Relaxed structures from a DFT study of these cases:
- tricarbonyl(trimethylenemethane)ruthenium adsorbed on a full inhibitor layer of bis(dimethylamino)dimethylsilane (bound by SiMe2(NMe2)2 + H* → SiC4H12N* + C2H7N; 1.7 per nm²) on amorphous HfO2 with 6.7 OH per nm²
- the reaction Ru(tmm)(CO)3 → Ru(tmm)(CO)2* + CO (Ru(tmm)(CO)3 = tricarbonyl(trimethylenemethane)ruthenium) at a full inhibitor layer of bis(dimethylamino)dimethylsilane (bound by SiMe2(NMe2)2 + H* → SiC4H12N* + C2H7N; 1.7 per nm²) on amorphous HfO2 with 6.7 OH per nm²
- the reaction O-H* + Ru(tmm)(CO)3 → O-Ru(CO)3(tmm·H)* (Ru(tmm)(CO)3 = tricarbonyl(trimethylenemethane)ruthenium) at a full inhibitor layer of bis(dimethylamino)dimethylsilane (bound by SiMe2(NMe2)2 + H* → SiC4H12N* + C2H7N; 1.7 per nm²) on amorphous HfO2 with 6.7 OH per nm²
- the reaction [C4H12NSi]* + Ru(tmm)(CO)3 → [C4H12NSi]Ru(tmm)(CO)2* + CO (Ru(tmm)(CO)3 = tricarbonyl(trimethylenemethane)ruthenium) at a full inhibitor layer of bis(dimethylamino)dimethylsilane (bound by SiMe2(NMe2)2 + H* → SiC4H12N* + C2H7N; 1.7 per nm²) on amorphous HfO2 with 6.7 OH per nm²
- tricarbonyl(trimethylenemethane)ruthenium adsorbed on a full inhibitor layer of bis(dimethylamino)dimethylsilane (bound by SiMe2(NMe2)2 + H* → SiC4H12N* + C2H7N; 1.7 per nm²), less one molecule per cell, on amorphous HfO2 with 6.7 OH per nm²
- the reaction O-H* + Ru(tmm)(CO)3 → O-Ru(CO)3(tmm·H)* (Ru(tmm)(CO)3 = tricarbonyl(trimethylenemethane)ruthenium) at a full inhibitor layer of bis(dimethylamino)dimethylsilane (bound by SiMe2(NMe2)2 + H* → SiC4H12N* + C2H7N; 1.7 per nm²), less one molecule per cell, on amorphous HfO2 with 6.7 OH per nm²
- the reaction Ru(tmm)(CO)3 → Ru(tmm)(CO)2* + CO (Ru(tmm)(CO)3 = tricarbonyl(trimethylenemethane)ruthenium) at a full inhibitor layer of bis(dimethylamino)dimethylsilane (bound by SiMe2(NMe2)2 + H* → SiC4H12N* + C2H7N; 1.7 per nm²), less one molecule per cell, on amorphous HfO2 with 6.7 OH per nm²
- the reaction [C4H12NSi]* + Ru(tmm)(CO)3 → [C4H12NSi]Ru(tmm)(CO)2* + CO (Ru(tmm)(CO)3 = tricarbonyl(trimethylenemethane)ruthenium) at a full inhibitor layer of bis(dimethylamino)dimethylsilane (bound by SiMe2(NMe2)2 + H* → SiC4H12N* + C2H7N; 1.7 per nm²), less one molecule per cell, on amorphous HfO2 with 6.7 OH per nm²

They can include metastable forms and reference structures, such as a clean host or a free molecule. Learned potentials proposed many of the starting structures, and made any amorphous part.

A slab (C15H42Hf28N2O66RuSi2), relaxed in r2SCAN+rVV10 with the first 49 atoms held:
156
Lattice="11.0452 0 0 -0.3012 10.8186 0 0 0 35" pbc="T T F"
H 3.936 6.808 6
O 4.147 7.473 6.655
H 0.503 1.544 7.021
H 2.618 3.776 7.005
O 1.034 0.885 7.479
O 1.971 3.436 7.627
H 6.892 8.544 7.691
O 1.544 9.102 7.869
O 9.528 8.735 8.066
Hf 3.057 7.979 8.209
H 4.377 10.627 8.22
O 2.018 6.307 8.3
O 4.565 9.685 8.311
O 6.901 8.257 8.61
Hf -0.088 9.996 8.559
O 10.165 4.413 8.75
Hf 2.333 1.742 8.914
O 4.261 1.958 8.916
Hf 1.026 4.792 8.981
H 6.879 6.044 8.958
O 9.872 0.572 9.287
O 6.962 5.309 9.578
O 7.571 2.533 9.751
Hf 8.725 8.243 9.782
O 1.72 0.124 9.932
Hf 5.617 9.168 10.042
O 1.548 3.061 10.13
Hf 8.717 4.309 10.109
O 3.958 7.954 10.117
Hf 5.618 2.347 10.356
O 9.403 6.454 10.389
O 10.53 9.066 10.431
O 5.564 0.263 10.567
Hf 8.797 1.012 10.78
O 7.66 9.826 10.836
O 0.983 5.385 10.872
O 5.046 4.194 10.951
O 6.887 7.56 10.973
O 9.74 2.813 11.216
Hf 6.206 5.764 11.69
O 1.466 8.172 11.661
Hf 0.733 10.249 11.7
Hf -0.152 6.857 11.828
Hf 0.517 3.438 11.92
O 7.726 4.499 11.956
O 4.279 2.079 12.061
O 6.846 1.814 12.203
Hf 3.387 7.977 12.179
O 5.192 9.052 12.168
O 9.966 0.174 12.264
O 4.181 6.119 12.347
O 0.998 1.49 12.354
O 2.788 10.183 12.549
Hf 5.153 0.298 12.632
O 10.292 5.039 12.599
Hf 7.386 8.705 12.737
Hf 4.042 3.964 12.817
O 9.411 8.102 12.788
O 2.075 3.98 13.152
O 6.749 6.897 13.465
O 6.698 10.469 13.479
Hf 7.488 3.148 13.594
O 5.803 4.296 13.619
O 0.455 9.912 13.731
O 0.385 6.875 13.92
Hf 10.792 1.067 13.997
O -0.054 3.158 14.221
O 3.015 8.117 14.242
O 8.866 1.745 14.274
O 4.452 0.082 14.528
Hf 10.236 5.159 14.585
Hf 10.159 8.604 14.744
O 8.29 4.714 14.809
O 7.946 8.777 14.828
Hf 2.254 10.081 14.763
O 3.863 2.778 14.935
H 5.778 4.917 14.95
Hf 7.907 0.148 15.133
O 1.562 1.222 15.097
O 6.556 1.889 15.058
Hf 1.887 3.321 15.113
O 3.235 5.229 15.089
Hf 7.434 6.721 15.364
Hf 1.935 6.805 15.372
O 9.625 10.527 15.394
O 9.468 6.851 15.618
O 0.76 5.043 15.83
O 5.868 5.38 15.863
O 1 8.629 15.857
Hf 4.882 1.405 15.993
O 6.227 10.773 16.695
O 3.111 10.733 16.767
Hf 4.19 4.861 16.901
O 6.682 7.71 16.95
H 6.128 9.84 16.96
H 7.896 3.204 17.141
O 2.421 3.622 17.212
O 2.945 6.615 17.208
O 5.025 2.953 17.404
H 1.685 4.215 17.43
H 7.968 4.893 17.634
H 6.112 7.231 17.565
H 0.68 0.791 17.743
H 2.953 7.414 17.808
H 0.13 9.872 17.795
C 8.045 3.868 18.001
H 5.771 3.116 18.065
Si 2.479 10.5 18.27
C 0.635 10.7 18.293
H 9.063 3.726 18.384
O 5.071 5.469 18.619
H 4.972 9.195 18.59
O 10.357 6.238 18.669
N 2.901 8.874 18.845
N 7.052 3.622 19.045
H 7.315 1.534 19.07
H 3.276 1.933 19.175
H 7.762 6.856 19.179
H 0.681 2.841 19.288
C 4.286 8.747 19.311
H 0.254 10.794 19.312
C 3.569 0.914 19.434
H 4.662 0.868 19.414
H 4.547 7.689 19.405
H 2.333 4.673 19.522
H 0.965 8.341 19.484
Si 6.179 4.998 19.722
C 10.576 5.707 19.657
C 7.342 2.386 19.762
C 1.991 8.323 19.851
C 7.277 6.462 20.074
H 2.257 7.281 20.055
H 8.34 2.407 20.22
H 4.445 9.233 20.285
C 0.579 2.838 20.366
H 3.248 0.718 20.462
H 6.606 2.209 20.544
H 6.667 7.27 20.487
C 2.19 4.614 20.592
H 0.013 2.014 20.785
H 8.05 6.229 20.809
H 2.034 8.868 20.807
C 1.614 3.43 21.154
H 4.695 3.597 21.162
H 2.884 5.186 21.189
C 5.421 4.398 21.313
Ru 0.087 4.834 21.271
H 4.915 5.226 21.814
H 6.195 4.039 21.994
C 9.472 4.337 22.076
C 0.328 6.442 22.275
C 1.353 3.499 22.557
O 8.526 3.988 22.619
O 0.516 7.39 22.888
H 0.807 2.69 23.027
H 2.047 4.038 23.19

A slab (C15H42Hf28N2O66RuSi2), relaxed in r2SCAN+rVV10 with the first 49 atoms held:
156
Lattice="11.0452 0 0 -0.3012 10.8186 0 0 0 35" pbc="T T F"
H 3.936 6.808 6
O 4.147 7.473 6.655
H 0.503 1.544 7.021
H 2.618 3.776 7.005
O 1.034 0.885 7.479
O 1.971 3.436 7.627
H 6.892 8.544 7.691
O 1.544 9.102 7.869
O 9.528 8.735 8.066
Hf 3.057 7.979 8.209
H 4.377 10.627 8.22
O 2.018 6.307 8.3
O 4.565 9.685 8.311
O 6.901 8.257 8.61
Hf -0.088 9.996 8.559
O 10.165 4.413 8.75
Hf 2.333 1.742 8.914
O 4.261 1.958 8.916
Hf 1.026 4.792 8.981
H 6.879 6.044 8.958
O 9.872 0.572 9.287
O 6.962 5.309 9.578
O 7.571 2.533 9.751
Hf 8.725 8.243 9.782
O 1.72 0.124 9.932
Hf 5.617 9.168 10.042
O 1.548 3.061 10.13
Hf 8.717 4.309 10.109
O 3.958 7.954 10.117
Hf 5.618 2.347 10.356
O 9.403 6.454 10.389
O 10.53 9.066 10.431
O 5.564 0.263 10.567
Hf 8.797 1.012 10.78
O 7.66 9.826 10.836
O 0.983 5.385 10.872
O 5.046 4.194 10.951
O 6.887 7.56 10.973
O 9.74 2.813 11.216
Hf 6.206 5.764 11.69
O 1.466 8.172 11.661
Hf 0.733 10.249 11.7
Hf -0.152 6.857 11.828
Hf 0.517 3.438 11.92
O 7.726 4.499 11.956
O 4.279 2.079 12.061
O 6.846 1.814 12.203
Hf 3.387 7.977 12.179
O 5.192 9.052 12.168
O 9.958 0.166 12.267
O 0.984 1.48 12.347
O 4.176 6.114 12.334
O 2.796 10.177 12.544
Hf 5.144 0.298 12.633
O 10.298 5.035 12.598
Hf 7.386 8.71 12.737
Hf 4.028 3.994 12.787
O 9.411 8.098 12.781
O 2.081 3.896 13.16
O 6.752 6.892 13.463
O 6.681 10.465 13.493
Hf 7.486 3.133 13.606
O 5.788 4.264 13.598
O 0.46 9.909 13.73
O 0.388 6.871 13.913
Hf 10.795 1.066 13.998
O -0.063 3.155 14.239
O 3.031 8.119 14.237
O 8.863 1.73 14.259
O 4.417 0.158 14.528
Hf 10.231 5.156 14.585
Hf 10.163 8.596 14.737
O 8.287 4.704 14.798
O 7.957 8.777 14.817
Hf 2.255 10.078 14.763
H 5.789 4.908 14.882
O 3.225 5.203 15.007
Hf 7.914 0.139 15.139
O 1.578 1.219 15.092
O 6.571 1.883 15.111
O 3.895 2.843 15.183
Hf 1.878 3.322 15.154
Hf 7.418 6.72 15.363
Hf 1.955 6.79 15.361
O 9.634 10.522 15.396
O 9.46 6.852 15.617
O 0.759 5.059 15.824
O 5.874 5.352 15.805
O 1.01 8.61 15.85
Hf 4.919 1.348 16.073
O 6.228 10.683 16.684
Hf 4.21 4.728 16.813
O 6.541 7.779 16.848
O 3.114 10.638 16.776
H 6.141 9.724 16.881
O 2.37 3.65 17.244
O 2.993 6.519 17.161
H 8.007 4.747 17.356
H 5.957 7.271 17.428
O 4.967 2.84 17.536
H 1.677 4.274 17.5
H 0.609 0.471 17.629
H 3.053 7.299 17.778
H 0.126 9.572 17.923
H 7.7 2.598 18.213
O 10.627 2.757 18.224
H 8.243 6.325 18.154
C 8.066 5.259 18.322
Si 2.464 10.344 18.26
C 0.613 10.475 18.287
O 5.2 5.443 18.443
H 5.37 2.924 18.45
H 5.003 9.184 18.666
H 8.944 4.866 18.837
N 2.948 8.738 18.837
H 3.117 1.779 19.237
H 7.088 1.349 19.298
C 7.452 2.383 19.253
C 10.911 3.106 19.276
Si 6.504 5.022 19.312
C 4.322 8.668 19.345
H 0.252 10.697 19.296
H 4.578 0.804 19.407
H 4.639 7.623 19.412
H 1.028 8.041 19.362
C 3.486 0.773 19.451
N 6.421 3.298 19.738
H 8.373 2.443 19.844
C 2.03 8.101 19.784
H 2.375 7.084 19.994
H 4.421 9.123 20.342
O 3.21 4.555 20.421
H 3.208 0.513 20.477
C 2.121 4.25 20.591
H 6.817 7.068 20.64
H 1.973 8.635 20.747
C 10.613 5.47 20.888
C 6.57 6.03 20.88
O 10.162 6.522 20.87
Ru 0.344 3.727 21.031
H 5.62 1.909 21.103
C 5.999 2.936 21.087
H 5.202 3.592 21.428
H 5.615 6.03 21.409
H 0.484 0.909 21.481
H 7.341 5.662 21.564
H 9.299 1.911 21.787
H 6.827 2.997 21.808
C 0.909 1.773 21.977
H 1.958 1.707 22.235
C 9.773 2.761 22.262
H 9.11 3.467 22.746
C 0.057 2.608 22.764
C 0.664 3.809 23.246
H 1.708 3.786 23.536
H 0.045 4.539 23.752

A slab (C8H36Hf28N2O63Si2), relaxed in r2SCAN+rVV10 with the first 49 atoms held:
139
Lattice="11.0452 0 0 -0.3012 10.8186 0 0 0 30" pbc="T T F"
H 3.936 6.808 6
O 4.147 7.473 6.655
H 0.503 1.544 7.021
H 2.618 3.776 7.005
O 1.034 0.885 7.479
O 1.971 3.436 7.627
H 6.892 8.544 7.691
O 1.544 9.102 7.87
O 9.528 8.735 8.066
Hf 3.057 7.979 8.209
H 4.377 10.627 8.22
O 2.018 6.307 8.3
O 4.565 9.685 8.312
O 6.901 8.257 8.61
Hf -0.088 9.996 8.559
O 10.165 4.413 8.75
Hf 2.333 1.742 8.914
O 4.261 1.958 8.916
Hf 1.026 4.792 8.981
H 6.879 6.044 8.958
O 9.872 0.572 9.287
O 6.962 5.309 9.578
O 7.571 2.533 9.751
Hf 8.725 8.243 9.782
O 1.72 0.124 9.932
Hf 5.617 9.168 10.042
O 1.548 3.061 10.13
Hf 8.717 4.309 10.109
O 3.958 7.954 10.117
Hf 5.618 2.347 10.356
O 9.403 6.454 10.389
O 10.53 9.066 10.431
O 5.564 0.263 10.567
Hf 8.797 1.012 10.78
O 7.66 9.826 10.836
O 0.983 5.385 10.872
O 5.046 4.194 10.951
O 6.887 7.56 10.973
O 9.74 2.813 11.216
Hf 6.206 5.764 11.69
O 1.466 8.172 11.661
Hf 0.733 10.249 11.7
Hf -0.152 6.857 11.828
Hf 0.517 3.438 11.92
O 7.726 4.499 11.956
O 4.279 2.079 12.061
O 6.846 1.814 12.203
Hf 3.387 7.977 12.179
O 5.192 9.052 12.168
O 9.966 0.173 12.264
O 4.178 6.118 12.344
O 0.995 1.488 12.353
O 2.789 10.185 12.549
Hf 5.151 0.298 12.632
O 10.292 5.038 12.599
Hf 7.384 8.702 12.739
Hf 4.038 3.97 12.814
O 9.409 8.101 12.791
O 2.074 3.963 13.151
O 6.749 6.896 13.465
O 6.696 10.465 13.483
Hf 7.491 3.145 13.594
O 5.805 4.292 13.609
O 0.456 9.911 13.732
O 0.386 6.875 13.914
Hf 10.793 1.066 13.996
O -0.057 3.156 14.226
O 3.02 8.121 14.24
O 8.866 1.74 14.27
O 4.447 0.096 14.53
Hf 10.239 5.158 14.584
Hf 10.16 8.603 14.743
O 8.293 4.713 14.816
O 7.944 8.773 14.836
Hf 2.256 10.085 14.764
H 5.787 4.922 14.914
O 3.872 2.797 14.972
Hf 7.907 0.147 15.134
O 1.568 1.222 15.093
O 6.558 1.886 15.06
Hf 1.883 3.323 15.122
O 3.233 5.226 15.056
Hf 7.443 6.72 15.37
Hf 1.94 6.804 15.361
O 9.626 10.525 15.395
O 9.48 6.85 15.627
O 0.764 5.046 15.827
O 5.87 5.382 15.831
O 1.002 8.626 15.858
Hf 4.89 1.406 16.006
O 6.232 10.774 16.706
O 3.113 10.727 16.772
Hf 4.198 4.838 16.858
O 6.724 7.659 16.994
H 6.128 9.847 16.985
O 2.435 3.609 17.207
O 2.97 6.605 17.174
O 5.034 2.943 17.42
H 1.711 4.169 17.519
H 8.156 2.994 17.593
H 7.684 4.683 17.579
H 6.144 7.16 17.586
H 3.011 7.401 17.772
H 0.115 9.952 17.756
H 0.721 0.861 17.875
H 5.74 3.067 18.141
C 7.978 3.864 18.236
Si 2.489 10.476 18.274
C 0.65 10.711 18.326
O 5.097 5.521 18.543
H 8.92 4.128 18.734
H 4.982 9.23 18.703
N 2.911 8.843 18.832
H 3.246 1.896 19.197
N 6.907 3.583 19.192
H 0.963 8.194 19.3
C 3.579 0.885 19.445
H 4.671 0.877 19.408
H 4.56 7.681 19.431
C 4.272 8.734 19.367
H 0.279 10.718 19.354
H 7.508 1.596 19.51
H 7.743 6.741 19.451
C 1.957 8.211 19.746
Si 6.012 4.995 19.777
H 2.263 7.176 19.933
C 7.272 2.495 20.092
C 7.198 6.331 20.305
H 4.366 9.185 20.366
H 3.282 0.668 20.476
H 8.155 2.735 20.702
H 1.898 8.721 20.72
H 6.444 2.257 20.758
H 6.67 7.16 20.782
H 4.313 3.583 20.89
H 7.929 5.948 21.024
C 4.938 4.429 21.187
H 4.27 5.245 21.476
H 5.508 4.141 22.072

A slab (C8H36Hf28N2O63Si2), relaxed in r2SCAN+rVV10 with the first 49 atoms held:
139
Lattice="11.0452 0 0 -0.3012 10.8186 0 0 0 30" pbc="T T F"
H 3.936 6.808 6
O 4.147 7.473 6.655
H 0.503 1.544 7.021
H 2.618 3.776 7.005
O 1.034 0.885 7.479
O 1.971 3.436 7.627
H 6.892 8.544 7.691
O 1.544 9.102 7.87
O 9.528 8.735 8.066
Hf 3.057 7.979 8.209
H 4.377 10.627 8.22
O 2.018 6.307 8.3
O 4.565 9.685 8.312
O 6.901 8.257 8.61
Hf -0.088 9.996 8.559
O 10.165 4.413 8.75
Hf 2.333 1.742 8.914
O 4.261 1.958 8.916
Hf 1.026 4.792 8.981
H 6.879 6.044 8.958
O 9.872 0.572 9.287
O 6.962 5.309 9.578
O 7.571 2.533 9.751
Hf 8.725 8.243 9.782
O 1.72 0.124 9.932
Hf 5.617 9.168 10.042
O 1.548 3.061 10.13
Hf 8.717 4.309 10.109
O 3.958 7.954 10.117
Hf 5.618 2.347 10.356
O 9.403 6.454 10.389
O 10.53 9.066 10.431
O 5.564 0.263 10.567
Hf 8.797 1.012 10.78
O 7.66 9.826 10.836
O 0.983 5.385 10.872
O 5.046 4.194 10.951
O 6.887 7.56 10.973
O 9.74 2.813 11.216
Hf 6.206 5.764 11.69
O 1.466 8.172 11.661
Hf 0.733 10.249 11.7
Hf -0.152 6.857 11.828
Hf 0.517 3.438 11.92
O 7.726 4.499 11.956
O 4.279 2.079 12.061
O 6.846 1.814 12.203
Hf 3.387 7.977 12.179
O 5.192 9.052 12.168
O 9.959 0.163 12.267
O 0.983 1.478 12.345
O 4.174 6.113 12.332
O 2.798 10.178 12.549
Hf 5.144 0.299 12.636
O 10.298 5.033 12.597
Hf 7.384 8.706 12.739
Hf 4.027 3.999 12.779
O 9.409 8.096 12.783
O 2.083 3.881 13.159
O 6.744 6.89 13.462
O 6.68 10.462 13.494
Hf 7.483 3.128 13.608
O 5.782 4.255 13.604
O 0.462 9.908 13.731
O 0.385 6.87 13.91
Hf 10.796 1.063 13.996
O -0.065 3.152 14.24
O 3.034 8.119 14.238
O 8.864 1.726 14.259
O 4.417 0.175 14.535
Hf 10.23 5.152 14.582
Hf 10.164 8.593 14.737
O 8.285 4.703 14.794
O 7.953 8.77 14.822
Hf 2.259 10.085 14.766
H 5.786 4.904 14.888
O 3.22 5.194 14.998
Hf 7.916 0.134 15.139
O 1.581 1.22 15.088
O 6.572 1.876 15.11
O 3.9 2.852 15.24
Hf 1.877 3.325 15.157
Hf 7.423 6.709 15.363
Hf 1.954 6.789 15.356
O 9.636 10.517 15.396
O 9.463 6.845 15.62
O 0.759 5.054 15.817
O 5.87 5.351 15.81
O 1.008 8.608 15.85
Hf 4.931 1.348 16.097
O 6.244 10.687 16.699
Hf 4.206 4.71 16.805
O 3.12 10.651 16.781
O 6.605 7.724 16.904
H 6.162 9.736 16.923
O 2.989 6.512 17.144
O 2.364 3.636 17.253
H 7.814 4.123 17.462
H 5.99 7.224 17.459
O 5.027 2.844 17.562
H 1.68 4.243 17.562
H 0.097 9.837 17.738
H 3.052 7.289 17.759
H 0.702 0.745 17.882
H 8.307 5.767 17.92
C 7.975 4.797 18.307
Si 2.473 10.368 18.27
C 0.632 10.587 18.317
H 5.366 2.924 18.503
O 5.136 5.475 18.453
H 4.985 9.174 18.672
N 2.923 8.747 18.825
H 8.806 4.414 18.905
H 3.176 1.786 19.236
Si 6.433 5.04 19.326
H 0.988 8.104 19.344
C 4.294 8.652 19.336
H 0.267 10.58 19.347
H 4.601 7.604 19.379
C 3.519 0.775 19.468
H 4.612 0.782 19.46
H 7.78 2.409 19.631
C 1.998 8.093 19.749
H 2.297 7.048 19.889
N 6.014 3.473 20.036
H 7.061 7.254 20.2
H 4.395 9.085 20.343
C 7.07 2.555 20.445
H 3.201 0.532 20.487
H 6.638 1.58 20.692
H 4.164 4.216 20.702
C 6.759 6.307 20.656
H 1.985 8.567 20.743
C 4.963 3.556 21.05
H 4.531 2.569 21.23
H 7.622 2.905 21.33
H 7.566 5.989 21.321
H 5.874 6.5 21.266
H 5.341 3.944 22.006

A slab (C15H42Hf28N2O66RuSi2), relaxed in r2SCAN+rVV10 with the first 49 atoms held:
156
Lattice="11.0452 0 0 -0.3012 10.8186 0 0 0 35" pbc="T T F"
H 3.936 6.808 6
O 4.147 7.473 6.655
H 0.503 1.544 7.021
H 2.618 3.776 7.005
O 1.034 0.885 7.479
O 1.971 3.436 7.627
H 6.892 8.544 7.691
O 1.544 9.102 7.869
O 9.528 8.735 8.066
Hf 3.057 7.979 8.209
H 4.377 10.627 8.22
O 2.018 6.307 8.3
O 4.565 9.685 8.311
O 6.901 8.257 8.61
Hf -0.088 9.996 8.559
O 10.165 4.413 8.75
Hf 2.333 1.742 8.914
O 4.261 1.958 8.916
Hf 1.026 4.792 8.981
H 6.879 6.044 8.958
O 9.872 0.572 9.287
O 6.962 5.309 9.578
O 7.571 2.533 9.751
Hf 8.725 8.243 9.782
O 1.72 0.124 9.932
Hf 5.617 9.168 10.042
O 1.548 3.061 10.13
Hf 8.717 4.309 10.109
O 3.958 7.954 10.117
Hf 5.618 2.347 10.356
O 9.403 6.454 10.389
O 10.53 9.066 10.431
O 5.564 0.263 10.567
Hf 8.797 1.012 10.78
O 7.66 9.826 10.836
O 0.983 5.385 10.872
O 5.046 4.194 10.951
O 6.887 7.56 10.973
O 9.74 2.813 11.216
Hf 6.206 5.764 11.69
O 1.466 8.172 11.661
Hf 0.733 10.249 11.7
Hf -0.152 6.857 11.828
Hf 0.517 3.438 11.92
O 7.726 4.499 11.956
O 4.279 2.079 12.061
O 6.846 1.814 12.203
Hf 3.387 7.977 12.179
O 5.192 9.052 12.168
O 9.974 0.158 12.249
O 0.993 1.479 12.34
O 4.171 6.111 12.335
O 2.804 10.173 12.549
Hf 5.149 0.299 12.636
O 10.297 5.037 12.596
Hf 7.382 8.704 12.746
Hf 4.022 3.998 12.766
O 9.407 8.098 12.78
O 2.085 3.869 13.181
O 6.743 6.883 13.467
O 6.677 10.461 13.506
Hf 7.476 3.127 13.613
O 5.763 4.238 13.613
O 0.465 9.909 13.726
O 0.387 6.873 13.914
Hf 10.795 1.06 13.977
O 8.86 1.714 14.22
O -0.07 3.152 14.219
O 3.037 8.121 14.241
O 4.404 0.222 14.521
Hf 10.225 5.156 14.582
Hf 10.165 8.588 14.74
O 8.281 4.69 14.8
O 7.949 8.767 14.827
Hf 2.262 10.09 14.76
H 5.742 4.903 14.92
Hf 7.922 0.137 15.149
O 1.57 1.219 15.096
O 6.585 1.887 15.136
O 3.197 5.187 15.053
Hf 1.864 3.32 15.176
O 3.866 2.849 15.315
Hf 7.407 6.703 15.374
Hf 1.955 6.806 15.375
O 9.64 10.514 15.375
O 9.449 6.84 15.604
O 0.752 5.064 15.821
O 5.837 5.35 15.833
O 1.001 8.623 15.849
Hf 4.943 1.339 16.113
O 6.236 10.671 16.692
O 3.165 10.61 16.757
Hf 4.181 4.707 16.867
O 6.565 7.749 16.882
H 6.155 9.718 16.911
C 10.158 2.555 17.029
O 9.263 1.888 17.201
O 2.979 6.543 17.171
H 7.737 4.307 17.289
H 1.575 4.392 17.346
O 2.268 3.702 17.368
H 5.974 7.25 17.462
O 4.969 2.835 17.59
H 0.184 10.165 17.661
H 2.927 7.269 17.848
H 0.98 1.024 17.916
H 8.161 5.933 17.887
C 7.942 4.9 18.182
C 1.066 0.006 18.307
Si 2.568 10.404 18.276
H 5.316 2.9 18.527
O 5.152 5.404 18.506
H 8.86 4.534 18.64
O 10.841 6.557 18.583
H 4.923 8.937 18.575
H 7.712 2.337 18.86
C 0.422 5.654 18.925
N 2.843 8.776 18.9
H 4.909 0.617 19.23
H 3.553 1.748 19.337
Si 6.478 4.949 19.336
C 4.234 8.555 19.331
H 0.342 10.803 19.312
C 3.836 0.7 19.421
H 4.433 7.489 19.452
H 10.639 1.896 19.584
H 0.888 8.577 19.664
C 7.213 2.261 19.822
Ru 1.327 4.214 19.753
H 6.732 1.277 19.873
N 6.215 3.314 19.972
H 9.644 3.376 20.024
C 1.916 8.489 20.004
C 10.59 2.86 20.072
H 7.025 7.137 20.301
H 4.457 9.054 20.284
C 2.793 5.179 20.394
H 2.063 7.477 20.37
H 3.681 0.387 20.457
H 7.966 2.287 20.618
H 1.77 1.538 20.718
C 6.828 6.145 20.719
H 2.068 9.168 20.861
O 3.52 5.768 21.071
C 1.657 2.498 21.2
C 0.372 3.1 21.205
C 5.578 3.189 21.282
H 7.72 5.841 21.276
H 5.087 2.215 21.368
H 4.831 3.962 21.429
H 6.001 6.237 21.423
C 0.357 4.475 21.635
H 10.471 5.026 21.574
H 2.352 2.721 22.001
H 6.316 3.267 22.093
H 1.022 4.779 22.436
